Relaxed structures: Fm-3m PbF2(111) on Pnma PbBi2S4(100)

4 cells of PbF2(111) on 1 of PbBi2S4(100), with [10-1] along [010]; the film is strained by +0.6% and −2.1% in the plane and +0.9% along its normal. The learned potential PET-MAD placed the film on the substrate, for up to three pairs of terminations. DFT then relaxed up to 6 Å on each side of the interface, with the rest of the substrate held and the rest of the film rigid, and the same atoms of each slab alone.

The interface (16 Bi, 48 F, 32 Pb and 32 S atoms), relaxed in r2SCAN+rVV10:
128
Lattice="4.0817 0 0 0 14.526 0 0 0 56" pbc="T T F"
S 3.057 9.945 6.541
S 1.007 2.711 6.939
Pb 3.105 4.822 7.008
Pb 1.017 11.632 7.313
S 1.011 6.89 7.929
Bi 3.077 1.615 8.636
Bi 3.063 8.67 8.796
S 3.061 13.265 9.086
S 3.063 4.171 9.651
S 1.014 10.339 9.801
S 1.015 1.335 10.519
Bi 1.02 5.76 10.631
Bi 1.015 13.184 10.935
S 3.061 7.442 11.736
S 3.061 11.62 12.599
Pb 1.02 9.476 12.714
Pb 3.061 2.213 12.765
S 1.02 4.357 12.88
S 1.02 0.179 13.743
Bi 3.061 5.847 14.477
Bi 3.061 12.946 14.886
S 3.061 8.591 15.051
S 3.061 3.098 15.473
S 1.02 11.428 15.883
S 1.02 5.936 16.305
Bi 1.02 1.58 16.469
Bi 1.02 8.679 16.879
S 3.061 14.347 17.612
S 3.061 10.169 18.476
Pb 3.061 5.05 18.642
Pb 1.02 12.313 18.59
S 1.02 2.906 18.756
S 1.02 7.084 19.62
Bi 3.061 1.416 20.353
Bi 3.061 8.843 20.762
S 3.061 13.199 20.927
S 3.061 4.165 21.349
S 1.02 10.361 21.759
S 1.02 1.327 22.181
Bi 1.02 5.683 22.345
Bi 1.02 13.11 22.755
S 3.061 7.442 23.488
Pb 1.057 9.501 24.376
S 3.066 11.742 24.428
Pb 3.051 2.392 24.527
S 1.004 4.385 24.661
S 0.987 0.188 25.987
Bi 3.093 5.791 26.616
S 3.167 8.733 26.697
Bi 3.038 12.883 26.998
S 3.02 3.154 27.213
Bi 0.952 1.591 28.252
S 1.024 5.977 28.365
Bi 1.077 8.932 28.43
S 0.998 11.599 28.394
S 3.01 14.497 29.289
F 3.246 9.014 29.901
F 0.84 2.435 30.764
F 2.849 6.271 31.332
Pb 2.861 3.816 31.53
Pb 2.884 11.086 31.49
Pb 0.745 7.408 31.646
Pb 0.748 0.149 31.721
F 2.936 1.482 32.444
F 0.811 4.97 32.375
F 2.866 8.92 32.521
F 2.966 13.221 32.546
F 0.832 11.057 32.552
F 2.84 3.851 33.922
F 0.782 7.376 33.968
F 0.818 0.265 34.111
F 2.847 11.039 34.328
Pb 0.792 12.262 34.903
Pb 2.852 1.355 34.991
Pb 0.804 5.021 34.964
Pb 2.838 8.734 34.967
F 0.801 2.629 35.828
F 2.842 6.261 35.828
F 0.801 9.892 35.828
F 2.842 13.524 35.828
F 2.844 1.39 37.526
F 0.804 5.022 37.526
F 2.844 8.653 37.526
F 0.804 12.285 37.526
Pb 0.803 2.613 38.398
Pb 2.844 6.244 38.398
Pb 0.803 9.876 38.398
Pb 2.844 13.507 38.398
F 0.801 0.208 39.263
F 2.842 3.84 39.263
F 0.801 7.471 39.263
F 2.842 11.103 39.263
F 0.804 2.601 40.961
F 2.844 6.232 40.961
F 0.804 9.864 40.961
F 2.844 13.495 40.961
Pb 0.803 0.192 41.833
Pb 2.844 3.823 41.833
Pb 0.803 7.455 41.833
Pb 2.844 11.086 41.833
F 2.842 1.419 42.698
F 0.801 5.05 42.698
F 2.842 8.682 42.698
F 0.801 12.313 42.698
F 0.804 0.18 44.396
F 2.844 3.811 44.396
F 0.804 7.443 44.396
F 2.844 11.074 44.396
Pb 2.84 1.404 45.286
Pb 0.799 5.036 45.286
Pb 2.84 8.667 45.286
Pb 0.799 12.299 45.286
F 0.801 2.63 46.22
F 2.842 6.261 46.22
F 0.801 9.893 46.22
F 2.842 13.524 46.22
F 2.848 1.391 47.756
F 0.807 5.022 47.756
F 2.848 8.654 47.756
F 0.807 12.286 47.756
Pb 0.802 2.606 48.702
Pb 2.843 6.237 48.702
Pb 0.802 9.868 48.702
Pb 2.843 13.5 48.702
F 0.805 0.196 49.399
F 2.846 3.828 49.399
F 0.805 7.459 49.399
F 2.846 11.091 49.399

The strained slab of Fm-3m PbF2(111) alone (48 F and 24 Pb atoms), relaxed in r2SCAN+rVV10:
72
Lattice="4.0817 0 0 0 14.526 0 0 0 32" pbc="T T F"
F 0.796 2.605 6.757
F 2.838 6.236 6.758
F 0.798 9.868 6.758
F 2.837 13.499 6.757
Pb 0.795 0.19 7.447
Pb 2.836 3.821 7.448
Pb 0.796 7.453 7.448
Pb 2.837 11.085 7.448
F 2.838 1.414 8.374
F 0.796 5.046 8.374
F 2.838 8.678 8.374
F 0.798 12.31 8.374
F 0.797 0.166 9.901
F 2.838 3.797 9.902
F 0.797 7.429 9.902
F 2.836 11.06 9.902
Pb 2.838 1.394 10.841
Pb 0.796 5.025 10.84
Pb 2.838 8.656 10.841
Pb 0.796 12.288 10.841
F 0.797 2.618 11.716
F 2.838 6.25 11.716
F 0.797 9.881 11.716
F 2.838 13.513 11.716
F 2.84 1.379 13.414
F 0.799 5.011 13.414
F 2.84 8.642 13.414
F 0.799 12.274 13.414
Pb 0.799 2.602 14.286
Pb 2.84 6.233 14.286
Pb 0.799 9.865 14.286
Pb 2.84 13.496 14.286
F 0.797 0.197 15.151
F 2.838 3.829 15.151
F 0.797 7.46 15.151
F 2.838 11.092 15.151
F 0.799 2.59 16.849
F 2.84 6.221 16.849
F 0.799 9.853 16.849
F 2.84 13.484 16.849
Pb 0.799 0.181 17.721
Pb 2.84 3.812 17.721
Pb 0.799 7.444 17.721
Pb 2.84 11.075 17.721
F 2.838 1.408 18.586
F 0.797 5.039 18.586
F 2.838 8.671 18.586
F 0.797 12.302 18.586
F 0.799 0.169 20.284
F 2.84 3.8 20.284
F 0.799 7.432 20.284
F 2.84 11.063 20.284
Pb 2.836 1.393 21.174
Pb 0.795 5.025 21.174
Pb 2.836 8.656 21.174
Pb 0.795 12.288 21.174
F 0.797 2.619 22.108
F 2.838 6.25 22.108
F 0.797 9.882 22.108
F 2.838 13.513 22.108
F 2.844 1.38 23.644
F 0.803 5.012 23.644
F 2.844 8.643 23.644
F 0.803 12.275 23.644
Pb 0.797 2.595 24.59
Pb 2.838 6.226 24.59
Pb 0.797 9.858 24.59
Pb 2.838 13.489 24.59
F 0.801 0.185 25.287
F 2.842 3.817 25.287
F 0.801 7.448 25.287
F 2.842 11.08 25.287

The interface (16 Bi, 48 F, 32 Pb and 32 S atoms), relaxed in r2SCAN+rVV10:
128
Lattice="4.0817 0 0 0 14.526 0 0 0 57.6" pbc="T T F"
S 1.018 0.078 7.17
Bi 3.055 5.809 7.911
Bi 3.056 13.04 8.055
S 3.061 8.533 8.179
S 3.061 3.069 8.293
S 1.021 11.366 9.179
Bi 1.02 1.684 9.352
S 1.016 5.821 9.522
Bi 1.023 8.879 9.959
S 3.06 14.204 10.397
Pb 1.023 12.296 11.744
S 3.06 10.175 11.754
S 1.018 2.831 12.007
Pb 3.072 4.955 12.003
S 1.02 7.084 12.893
Bi 3.061 1.416 13.626
Bi 3.061 8.843 14.036
S 3.061 13.199 14.2
S 3.061 4.165 14.622
S 1.02 10.361 15.032
S 1.02 1.327 15.454
Bi 1.02 5.683 15.619
Bi 1.02 13.11 16.028
S 3.061 7.442 16.761
S 3.061 11.62 17.625
Pb 1.02 9.476 17.739
Pb 3.061 2.213 17.791
S 1.02 4.357 17.905
S 1.02 0.179 18.769
Bi 3.061 5.847 19.502
Bi 3.061 12.946 19.912
S 3.061 8.591 20.076
S 3.061 3.098 20.498
S 1.02 11.428 20.909
S 1.02 5.936 21.33
Bi 1.02 1.58 21.495
Bi 1.02 8.679 21.904
S 3.061 14.347 22.638
S 3.061 10.169 23.501
Pb 1.02 12.313 23.616
Pb 3.061 5.05 23.667
S 1.02 2.906 23.782
S 1.02 7.084 24.645
Bi 3.03 1.429 25.433
Bi 3.072 8.809 25.753
S 3.017 13.229 25.84
S 3.039 4.241 26.503
S 1.027 10.399 26.677
S 1.005 1.314 27.283
Bi 1.056 5.851 27.532
Bi 1.046 12.963 27.685
S 3.026 7.606 28.482
Pb 3.02 2.799 29.159
Pb 1.282 9.666 29.389
S 3.003 11.894 29.389
S 0.989 4.562 29.855
F 2.914 2.216 31.541
F 2.856 9.447 31.464
F 0.865 12.99 31.943
Pb 2.915 11.768 32.369
Pb 0.862 0.86 32.497
Pb 2.825 4.584 32.641
Pb 0.801 8.119 32.558
F 0.825 5.747 33.276
F 0.891 3.129 33.384
F 2.854 7.362 33.437
F 0.832 10.383 33.355
F 2.901 14.355 33.353
F 0.834 0.862 34.907
F 2.873 4.481 34.983
F 0.819 8.194 34.988
F 2.869 11.832 35.021
Pb 0.831 3.311 35.894
Pb 2.865 6.969 35.886
Pb 0.829 10.595 35.86
Pb 2.872 14.183 35.879
F 2.865 2.088 36.755
F 0.824 5.719 36.755
F 2.865 9.351 36.755
F 0.824 12.982 36.755
F 0.827 3.327 38.452
F 2.868 6.958 38.452
F 0.827 10.59 38.452
F 2.868 14.221 38.452
Pb 2.867 2.104 39.324
Pb 0.826 5.736 39.324
Pb 2.867 9.367 39.324
Pb 0.826 12.999 39.324
F 0.824 0.877 40.19
F 2.865 4.509 40.19
F 0.824 8.14 40.19
F 2.865 11.772 40.19
F 2.868 2.116 41.887
F 0.827 5.748 41.887
F 2.868 9.379 41.887
F 0.827 13.011 41.887
Pb 0.826 0.893 42.759
Pb 2.867 4.525 42.759
Pb 0.826 8.157 42.759
Pb 2.867 11.788 42.759
F 0.824 3.298 43.625
F 2.865 6.93 43.625
F 0.824 10.561 43.625
F 2.865 14.193 43.625
F 0.827 0.906 45.322
F 2.868 4.537 45.322
F 0.827 8.169 45.322
F 2.868 11.8 45.322
Pb 0.823 3.313 46.212
Pb 2.864 6.944 46.212
Pb 0.823 10.576 46.212
Pb 2.864 14.207 46.212
F 2.865 2.087 47.147
F 0.824 5.719 47.147
F 2.865 9.35 47.147
F 0.824 12.982 47.147
F 0.831 3.326 48.683
F 2.872 6.957 48.683
F 0.831 10.589 48.683
F 2.872 14.22 48.683
Pb 2.866 2.111 49.628
Pb 0.825 5.743 49.628
Pb 2.866 9.374 49.628
Pb 0.825 13.006 49.628
F 0.829 0.889 50.326
F 2.869 4.521 50.326
F 0.829 8.152 50.326
F 2.869 11.784 50.326

The interface (16 Bi, 48 F, 32 Pb and 32 S atoms), relaxed in r2SCAN+rVV10:
128
Lattice="4.0817 0 0 0 14.526 0 0 0 57.6" pbc="T T F"
Pb 3.06 2.688 6.72
S 1.024 4.572 6.656
S 1.024 0.263 7.873
Bi 3.05 5.909 8.474
S 3.062 8.697 8.753
Bi 3.059 13.088 8.813
S 3.067 3.2 9.412
S 1.023 11.533 9.883
Bi 1.028 1.643 10.306
S 1.02 6.029 10.252
Bi 1.023 8.86 10.529
S 3.067 14.248 11.176
S 3.061 10.169 12.447
Pb 3.061 5.05 12.613
Pb 1.02 12.313 12.561
S 1.02 2.906 12.727
S 1.02 7.084 13.591
Bi 3.061 1.416 14.324
Bi 3.061 8.843 14.733
S 3.061 13.199 14.898
S 3.061 4.165 15.32
S 1.02 10.361 15.73
S 1.02 1.327 16.152
Bi 1.02 5.683 16.317
Bi 1.02 13.11 16.726
S 3.061 7.442 17.459
S 3.061 11.62 18.323
Pb 1.02 9.476 18.437
Pb 3.061 2.213 18.489
S 1.02 4.357 18.603
S 1.02 0.179 19.467
Bi 3.061 5.847 20.2
Bi 3.061 12.946 20.61
S 3.061 8.591 20.774
S 3.061 3.098 21.196
S 1.02 11.428 21.606
S 1.02 5.936 22.028
Bi 1.02 1.58 22.193
Bi 1.02 8.679 22.602
S 3.061 14.347 23.336
S 3.061 10.169 24.199
Pb 1.02 12.313 24.314
Pb 3.061 5.05 24.365
S 1.02 2.906 24.48
S 1.022 7.021 25.724
Bi 3.085 1.595 26.428
Bi 3.051 8.951 26.575
S 3.099 13.34 26.617
S 3.069 4.343 27.086
S 1.017 10.532 27.388
Bi 0.963 5.876 28.1
S 1.028 1.468 28.195
Bi 0.987 13.158 28.44
S 3.112 7.617 29.111
Pb 0.788 9.777 30.086
S 3.11 11.885 30.081
F 3.33 9.407 32.169
F 1.27 5.831 32.33
F 3.292 2.248 32.389
F 1.224 13.134 32.482
Pb 3.254 11.941 33.032
Pb 1.25 1.012 33.075
Pb 3.311 4.596 33.07
Pb 1.325 8.172 33.153
F 1.265 3.423 34.002
F 3.334 7.051 34.001
F 1.262 10.558 33.959
F 3.281 14.337 33.991
F 1.258 1.029 35.51
F 3.305 4.626 35.523
F 1.282 8.217 35.563
F 3.307 11.941 35.678
Pb 1.267 3.406 36.48
Pb 3.318 7.042 36.513
Pb 1.266 10.699 36.453
Pb 3.306 14.297 36.476
F 3.31 2.192 37.349
F 1.269 5.824 37.349
F 3.31 9.455 37.349
F 1.269 13.087 37.349
F 1.271 3.431 39.046
F 3.312 7.063 39.046
F 1.271 10.694 39.046
F 3.312 14.326 39.046
Pb 3.311 2.208 39.918
Pb 1.27 5.84 39.918
Pb 3.311 9.471 39.918
Pb 1.27 13.103 39.918
F 1.269 0.982 40.784
F 3.31 4.613 40.784
F 1.269 8.245 40.784
F 3.31 11.876 40.784
F 3.312 2.221 42.481
F 1.271 5.852 42.481
F 3.312 9.484 42.481
F 1.271 13.115 42.481
Pb 1.27 0.998 43.353
Pb 3.311 4.629 43.353
Pb 1.27 8.261 43.353
Pb 3.311 11.892 43.353
F 1.269 3.403 44.218
F 3.31 7.034 44.218
F 1.269 10.666 44.218
F 3.31 14.297 44.218
F 1.271 1.01 45.916
F 3.312 4.642 45.916
F 1.271 8.273 45.916
F 3.312 11.905 45.916
Pb 1.267 3.417 46.806
Pb 3.308 7.049 46.806
Pb 1.267 10.68 46.806
Pb 3.308 14.312 46.806
F 3.31 2.191 47.741
F 1.269 5.823 47.741
F 3.31 9.454 47.741
F 1.269 13.086 47.741
F 1.275 3.43 49.277
F 3.316 7.062 49.277
F 1.275 10.693 49.277
F 3.316 14.325 49.277
Pb 3.31 2.216 50.222
Pb 1.269 5.847 50.222
Pb 3.31 9.479 50.222
Pb 1.269 13.11 50.222
F 1.273 0.994 50.92
F 3.314 4.625 50.92
F 1.273 8.256 50.92
F 3.314 11.888 50.92
